Relaxed structures: Cu(001) on HfO2(210) (polar orthorhombic hafnia structure)

The metal film is strained to fit the substrate, and the learned potential PET-MAD placed it. DFT then relaxed the substrate's upper half and the film's two nearest planes, with the rest of the film rigid.

The substrate's slab alone (32 Hf and 64 O atoms), relaxed in r2SCAN+rVV10:
96
Lattice="0 5.0449 0 -22.6341 0 0 0 0 26.9875" pbc="T T F"
O -12.435 0.884 5.508
O -1.118 0.884 5.508
O -18.234 1.157 5.5
O -6.917 1.157 5.5
Hf -16.693 0.134 6.146
Hf -5.376 0.134 6.146
O -15.107 1.349 6.277
O -3.789 1.349 6.277
Hf -22.422 2.067 6.303
Hf -11.105 2.067 6.303
O -20.806 0.938 6.467
O -9.489 0.938 6.467
O -14.992 3.916 6.505
O -3.675 3.916 6.505
O -20.796 3.449 6.583
O -9.479 3.449 6.583
Hf -19.159 2.287 6.874
Hf -7.842 2.287 6.874
O -17.449 3.438 6.861
O -6.132 3.438 6.861
Hf -13.508 0.112 7.008
Hf -2.191 0.112 7.008
O -12.268 3.43 7.223
O -0.951 3.43 7.223
Hf -15.618 2.605 7.928
Hf -4.301 2.605 7.928
O -16.953 0.897 7.959
O -5.636 0.897 7.959
O -11.587 0.979 8.012
O -0.269 0.979 8.012
Hf -21.048 4.888 8.193
Hf -9.731 4.888 8.193
O -19.462 1.214 8.583
O -8.145 1.214 8.583
O -14.121 1.268 8.686
O -2.804 1.268 8.686
O -19.382 3.75 8.79
O -8.065 3.75 8.79
O -14.081 3.77 8.994
O -2.764 3.77 8.994
Hf -12.394 2.526 9.221
Hf -1.077 2.526 9.221
O -21.829 3.243 9.258
O -10.512 3.243 9.258
Hf -17.895 0.004 9.523
Hf -6.578 0.004 9.523
O -16.786 3.215 9.529
O -5.469 3.215 9.529
O -21.295 0.719 10.227
O -9.978 0.719 10.227
Hf -20.141 2.461 10.269
Hf -8.824 2.461 10.269
Hf -14.255 0.076 10.544
Hf -2.938 0.076 10.544
O -16.172 0.732 10.54
O -4.855 0.732 10.54
O -12.593 1.29 10.828
O -1.276 1.29 10.828
O -18.631 1.208 11.026
O -7.314 1.208 11.026
O -12.571 3.833 11.115
O -1.254 3.833 11.115
O -18.556 3.716 11.227
O -7.239 3.716 11.227
Hf -16.948 2.382 11.606
Hf -5.631 2.382 11.606
O -21.064 3.425 11.828
O -9.746 3.425 11.828
O -15.096 3.546 11.771
O -3.779 3.546 11.771
Hf -22.388 0.096 11.896
Hf -11.071 0.096 11.896
O -14.431 0.966 12.557
O -3.114 0.966 12.557
Hf -13.189 2.673 12.795
Hf -1.872 2.673 12.795
O -20.567 0.923 12.906
O -9.25 0.923 12.906
Hf -18.841 4.81 12.918
Hf -7.524 4.81 12.918
O -17.217 0.946 13.217
O -5.9 0.946 13.217
O -11.709 1.417 13.306
O -0.392 1.417 13.306
O -17.191 3.48 13.33
O -5.874 3.48 13.33
O -11.574 3.894 13.53
O -0.257 3.894 13.53
Hf -15.583 4.628 13.467
Hf -4.266 4.628 13.467
Hf -21.313 2.667 13.642
Hf -9.996 2.667 13.642
O -14.25 3.461 14.286
O -2.933 3.461 14.286
O -19.778 3.691 14.293
O -8.461 3.691 14.293

The strained film alone (72 Cu atoms), relaxed in r2SCAN+rVV10:
72
Lattice="0 5.0449 0 -22.6341 0 0 0 0 26.9875" pbc="T T F"
Cu -20.883 0.249 16.504
Cu -18.368 0.249 16.504
Cu -15.853 0.249 16.504
Cu -13.338 0.249 16.504
Cu -10.823 0.249 16.504
Cu -8.308 0.249 16.504
Cu -5.793 0.249 16.504
Cu -3.278 0.249 16.504
Cu -0.763 0.249 16.504
Cu -20.883 2.772 16.504
Cu -18.368 2.772 16.504
Cu -15.853 2.772 16.504
Cu -13.338 2.772 16.504
Cu -10.823 2.772 16.504
Cu -8.308 2.772 16.504
Cu -5.793 2.772 16.504
Cu -3.278 2.772 16.504
Cu -0.763 2.772 16.504
Cu -22.141 1.511 18.243
Cu -19.626 1.511 18.243
Cu -17.111 1.511 18.243
Cu -14.596 1.511 18.243
Cu -12.081 1.511 18.243
Cu -9.566 1.511 18.243
Cu -7.051 1.511 18.243
Cu -4.537 1.511 18.243
Cu -2.022 1.511 18.243
Cu -22.141 4.033 18.243
Cu -19.626 4.033 18.243
Cu -17.111 4.033 18.243
Cu -14.596 4.033 18.243
Cu -12.081 4.033 18.243
Cu -9.566 4.033 18.243
Cu -7.051 4.033 18.243
Cu -4.537 4.033 18.243
Cu -2.022 4.033 18.243
Cu -20.884 0.251 20.06
Cu -18.369 0.251 20.06
Cu -15.854 0.251 20.06
Cu -13.339 0.251 20.06
Cu -10.825 0.251 20.06
Cu -8.31 0.251 20.06
Cu -5.795 0.251 20.06
Cu -3.28 0.251 20.06
Cu -0.765 0.251 20.06
Cu -20.884 2.773 20.06
Cu -18.369 2.773 20.06
Cu -15.854 2.773 20.06
Cu -13.339 2.773 20.06
Cu -10.825 2.773 20.06
Cu -8.31 2.773 20.06
Cu -5.795 2.773 20.06
Cu -3.28 2.773 20.06
Cu -0.765 2.773 20.06
Cu -22.142 1.512 21.84
Cu -19.627 1.512 21.84
Cu -17.112 1.512 21.84
Cu -14.597 1.512 21.84
Cu -12.082 1.512 21.84
Cu -9.567 1.512 21.84
Cu -7.052 1.512 21.84
Cu -4.537 1.512 21.84
Cu -2.022 1.512 21.84
Cu -22.142 4.034 21.84
Cu -19.627 4.034 21.84
Cu -17.112 4.034 21.84
Cu -14.597 4.034 21.84
Cu -12.082 4.034 21.84
Cu -9.567 4.034 21.84
Cu -7.052 4.034 21.84
Cu -4.537 4.034 21.84
Cu -2.022 4.034 21.84
